Relaxed structures: P42/mnm MgF2(101) on Fm-3m Mg2Sn(111)

3 cells of MgF2(101) on 4 of Mg2Sn(111), with [010] along [10-1]; the film is strained by +3.9% and +0.1% in the plane and −1.5% along its normal. The learned potential PET-MAD placed the film on the substrate, for up to three pairs of terminations. DFT then relaxed up to 6 Å on each side of the interface, with the rest of the substrate held and the rest of the film rigid, and the same atoms of each slab alone.

The interface (96 F, 96 Mg and 24 Sn atoms), relaxed in r2SCAN+rVV10:
216
Lattice="4.7641 0 0 0 16.5033 0 0 0 56" pbc="T T F"
Mg 0.002 -0.001 7.048
Mg 2.384 4.125 7.048
Mg 0.002 8.251 7.048
Mg 2.384 12.377 7.048
Sn 2.382 1.374 7.698
Sn 0 5.5 7.698
Sn 2.382 9.625 7.698
Sn 0 13.751 7.698
Mg 0.003 2.749 8.787
Mg 2.385 6.875 8.787
Mg 0.003 11 8.787
Mg 2.385 15.126 8.787
Mg 2.385 1.374 10.67
Mg 0.003 5.5 10.67
Mg 2.385 9.626 10.67
Mg 0.003 13.751 10.67
Sn 0 2.75 11.676
Sn 2.382 6.876 11.676
Sn 0 11.002 11.676
Sn 2.382 15.128 11.676
Mg 0 0 12.649
Mg 2.382 4.126 12.649
Mg 0 8.252 12.649
Mg 2.382 12.377 12.649
Mg 0 2.75 14.594
Mg 2.382 6.876 14.594
Mg 0 11.002 14.594
Mg 2.382 15.128 14.594
Sn 0 0 15.566
Sn 2.382 4.126 15.566
Sn 0 8.252 15.566
Sn 2.382 12.377 15.566
Mg 2.382 1.375 16.538
Mg 0 5.501 16.538
Mg 2.382 9.627 16.538
Mg 0 13.753 16.538
Mg 0 0 18.483
Mg 2.382 4.126 18.483
Mg 0 8.252 18.483
Mg 2.382 12.377 18.483
Sn 2.382 1.375 19.456
Sn 0 5.501 19.456
Sn 2.382 9.627 19.456
Sn 0 13.753 19.456
Mg 0 2.75 20.428
Mg 2.382 6.876 20.428
Mg 0 11.002 20.428
Mg 2.382 15.128 20.428
Mg 2.382 1.375 22.373
Mg 0 5.501 22.373
Mg 2.382 9.627 22.373
Mg 0 13.753 22.373
Sn 0 2.75 23.346
Sn 2.382 6.876 23.346
Sn 0 11.002 23.346
Sn 2.382 15.128 23.346
Mg 2.412 4.147 24.317
Mg 4.718 8.261 24.343
Mg 2.435 12.372 24.345
Mg 4.723 16.493 24.41
Mg 0 2.772 26.235
Mg 2.302 6.96 26.243
Mg 0.165 10.928 26.238
Mg 2.353 15.118 26.302
Sn 2.541 4.229 27.241
Sn 4.56 8.283 27.348
Sn 2.641 12.262 27.276
Sn 4.567 16.501 27.432
Mg 2.123 1.546 28.009
Mg 0.179 5.568 28.045
Mg 0.276 13.606 28.004
Mg 2.139 9.487 28.413
F 1.206 10.517 29.92
F 1.01 13.386 29.908
F 1.575 2.306 29.954
F 0.835 5.293 29.979
F 1.757 8.048 30.032
F 1.233 16.141 30.298
Mg 2.345 12.003 30.546
Mg 0.116 9.071 30.644
Mg 0.165 3.585 30.664
Mg 2.427 6.364 30.669
Mg 2.472 0.892 30.928
Mg 0.094 14.774 30.869
F 3.338 4.688 31.346
F 3.437 10.292 31.325
F 3.987 2.009 31.434
F 3.994 7.418 31.372
F 3.739 13.132 31.452
F 3.454 15.836 31.602
F 1.013 3.534 32.448
F 0.976 9.022 32.45
F 1.488 11.764 32.365
F 1.583 6.283 32.46
F 1.019 14.486 32.562
F 1.588 0.824 32.658
Mg 2.459 10.168 33.12
Mg 2.48 4.672 33.188
Mg 0.088 7.414 33.192
Mg 0.037 12.873 33.18
Mg 0.084 1.945 33.256
Mg 2.465 15.652 33.292
F 3.368 3.054 33.935
F 3.954 5.781 33.918
F 3.361 8.534 33.905
F 3.905 11.28 33.928
F 3.939 0.316 33.98
F 3.393 14.048 33.981
F 1.547 10.08 34.937
F 0.994 12.816 34.947
F 0.97 1.864 35.018
F 1.555 4.587 34.956
F 0.989 7.328 34.968
F 1.552 15.587 35.019
Mg 0.078 0.212 35.713
Mg 2.461 2.962 35.713
Mg 0.078 5.713 35.713
Mg 2.461 8.463 35.713
Mg 0.078 11.214 35.713
Mg 2.461 13.964 35.713
F 3.377 1.351 36.448
F 3.928 4.101 36.448
F 3.377 6.853 36.448
F 3.928 9.602 36.448
F 3.377 12.354 36.448
F 3.928 15.103 36.448
F 0.997 0.151 37.466
F 1.544 2.903 37.467
F 0.997 5.652 37.466
F 1.544 8.404 37.467
F 0.997 11.154 37.466
F 1.544 13.905 37.467
Mg 2.461 1.293 38.203
Mg 0.078 4.044 38.203
Mg 2.461 6.794 38.203
Mg 0.078 9.545 38.203
Mg 2.461 12.295 38.203
Mg 0.078 15.046 38.203
F 3.928 2.432 38.938
F 3.377 5.184 38.937
F 3.928 7.933 38.938
F 3.377 10.685 38.937
F 3.928 13.434 38.938
F 3.377 16.186 38.937
F 1.544 1.234 39.956
F 0.997 3.984 39.956
F 1.544 6.735 39.956
F 0.997 9.485 39.956
F 1.544 12.236 39.956
F 0.997 14.986 39.956
Mg 0.078 2.375 40.692
Mg 2.461 5.125 40.692
Mg 0.078 7.876 40.692
Mg 2.461 10.626 40.692
Mg 0.078 13.377 40.692
Mg 2.461 16.127 40.692
F 3.928 0.763 41.428
F 3.377 3.515 41.427
F 3.928 6.264 41.428
F 3.377 9.016 41.427
F 3.928 11.765 41.428
F 3.377 14.517 41.427
F 0.997 2.315 42.446
F 1.544 5.066 42.446
F 0.997 7.816 42.446
F 1.544 10.567 42.446
F 0.997 13.317 42.446
F 1.544 16.068 42.446
Mg 0.078 0.706 43.182
Mg 2.461 3.456 43.182
Mg 0.078 6.207 43.182
Mg 2.461 8.957 43.182
Mg 0.078 11.708 43.182
Mg 2.461 14.458 43.182
F 3.377 1.846 43.917
F 3.928 4.595 43.917
F 3.377 7.347 43.917
F 3.928 10.096 43.917
F 3.377 12.848 43.917
F 3.928 15.597 43.917
F 0.987 0.641 44.953
F 1.554 3.392 44.954
F 0.987 6.142 44.953
F 1.554 8.893 44.954
F 0.987 11.643 44.953
F 1.554 14.394 44.954
Mg 2.439 1.769 45.684
Mg 0.101 4.519 45.685
Mg 2.439 7.271 45.684
Mg 0.101 10.02 45.685
Mg 2.439 12.772 45.684
Mg 0.101 15.521 45.685
F 3.382 0.154 46.356
F 3.925 2.903 46.356
F 3.382 5.655 46.356
F 3.925 8.404 46.356
F 3.382 11.156 46.356
F 3.925 13.905 46.356
F 1.532 1.657 47.513
F 1.009 4.407 47.514
F 1.532 7.159 47.513
F 1.009 9.909 47.514
F 1.532 12.66 47.513
F 1.009 15.41 47.514
Mg 2.597 0.008 48.134
Mg 4.71 2.758 48.136
Mg 2.597 5.509 48.134
Mg 4.71 8.259 48.136
Mg 2.597 11.01 48.134
Mg 4.71 13.761 48.136
F 3.869 1.236 48.888
F 3.435 3.985 48.888
F 3.869 6.737 48.888
F 3.435 9.486 48.888
F 3.869 12.238 48.888
F 3.435 14.987 48.888

The strained slab of P42/mnm MgF2(101) alone (96 F and 48 Mg atoms), relaxed in r2SCAN+rVV10:
144
Lattice="4.7641 0 0 0 16.5033 0 0 0 32" pbc="T T F"
F 1.505 2.463 6.568
F 1.057 5.214 6.568
F 1.505 7.964 6.568
F 1.057 10.715 6.569
F 1.505 13.465 6.568
F 1.057 16.216 6.569
Mg 2.337 0.934 7.307
Mg 0.225 3.685 7.307
Mg 2.337 6.436 7.307
Mg 0.225 9.186 7.307
Mg 2.337 11.937 7.307
Mg 0.225 14.687 7.307
F 3.926 2.03 7.933
F 3.401 4.781 7.933
F 3.926 7.531 7.933
F 3.4 10.282 7.933
F 3.926 13.032 7.933
F 3.4 15.783 7.933
F 1.559 0.786 9.091
F 1.004 3.537 9.091
F 1.559 6.287 9.091
F 1.004 9.038 9.091
F 1.558 11.788 9.091
F 1.004 14.539 9.091
Mg 0.066 1.913 9.754
Mg 2.496 4.664 9.754
Mg 0.066 7.415 9.754
Mg 2.496 10.165 9.754
Mg 0.066 12.916 9.754
Mg 2.496 15.666 9.754
F 3.949 0.289 10.488
F 3.377 3.04 10.488
F 3.949 5.79 10.488
F 3.377 8.541 10.488
F 3.949 11.291 10.488
F 3.377 14.042 10.488
F 0.984 1.85 11.531
F 1.578 4.601 11.531
F 0.984 7.351 11.531
F 1.578 10.102 11.531
F 0.984 12.852 11.531
F 1.578 15.603 11.531
Mg 0.09 0.22 12.262
Mg 2.473 2.97 12.262
Mg 0.09 5.721 12.262
Mg 2.473 8.472 12.262
Mg 0.09 11.222 12.262
Mg 2.473 13.973 12.262
F 3.388 1.36 12.996
F 3.939 4.109 12.997
F 3.388 6.861 12.996
F 3.939 9.61 12.997
F 3.388 12.362 12.996
F 3.939 15.111 12.997
F 1.008 0.16 14.015
F 1.555 2.911 14.015
F 1.008 5.661 14.015
F 1.555 8.413 14.015
F 1.008 11.162 14.015
F 1.555 13.914 14.015
Mg 2.473 1.302 14.751
Mg 0.09 4.052 14.751
Mg 2.473 6.803 14.751
Mg 0.09 9.553 14.751
Mg 2.473 12.304 14.751
Mg 0.09 15.054 14.751
F 3.939 2.44 15.487
F 3.388 5.192 15.486
F 3.939 7.941 15.487
F 3.388 10.693 15.486
F 3.939 13.442 15.487
F 3.388 16.194 15.486
F 1.555 1.243 16.505
F 1.008 3.992 16.505
F 1.555 6.744 16.505
F 1.008 9.493 16.505
F 1.555 12.245 16.505
F 1.008 14.994 16.505
Mg 0.09 2.383 17.241
Mg 2.473 5.134 17.241
Mg 0.09 7.884 17.241
Mg 2.473 10.635 17.241
Mg 0.09 13.385 17.241
Mg 2.473 16.136 17.241
F 3.939 0.771 17.976
F 3.388 3.523 17.976
F 3.939 6.272 17.976
F 3.388 9.024 17.976
F 3.939 11.773 17.976
F 3.388 14.525 17.976
F 1.008 2.323 18.994
F 1.555 5.075 18.995
F 1.008 7.824 18.994
F 1.555 10.576 18.995
F 1.008 13.325 18.994
F 1.555 16.077 18.995
Mg 0.09 0.714 19.731
Mg 2.473 3.465 19.731
Mg 0.09 6.215 19.731
Mg 2.473 8.966 19.731
Mg 0.09 11.717 19.731
Mg 2.473 14.467 19.731
F 3.388 1.854 20.465
F 3.939 4.603 20.466
F 3.388 7.355 20.465
F 3.939 10.104 20.466
F 3.388 12.856 20.465
F 3.939 15.605 20.466
F 0.998 0.649 21.502
F 1.565 3.4 21.502
F 0.998 6.15 21.502
F 1.565 8.902 21.502
F 0.998 11.652 21.502
F 1.565 14.403 21.502
Mg 2.451 1.778 22.233
Mg 0.113 4.528 22.233
Mg 2.451 7.279 22.233
Mg 0.113 10.029 22.233
Mg 2.451 12.78 22.233
Mg 0.113 15.53 22.233
F 3.393 0.162 22.904
F 3.937 2.911 22.905
F 3.393 5.663 22.904
F 3.937 8.412 22.905
F 3.393 11.164 22.904
F 3.937 13.913 22.905
F 1.544 1.666 24.061
F 1.021 4.416 24.062
F 1.544 7.167 24.061
F 1.021 9.917 24.062
F 1.544 12.668 24.061
F 1.021 15.418 24.062
Mg 2.609 0.016 24.683
Mg 4.721 2.767 24.685
Mg 2.609 5.517 24.683
Mg 4.721 8.268 24.685
Mg 2.609 11.018 24.683
Mg 4.721 13.769 24.685
F 3.881 1.245 25.436
F 3.446 3.993 25.436
F 3.881 6.746 25.436
F 3.446 9.494 25.436
F 3.881 12.247 25.436
F 3.446 14.995 25.436
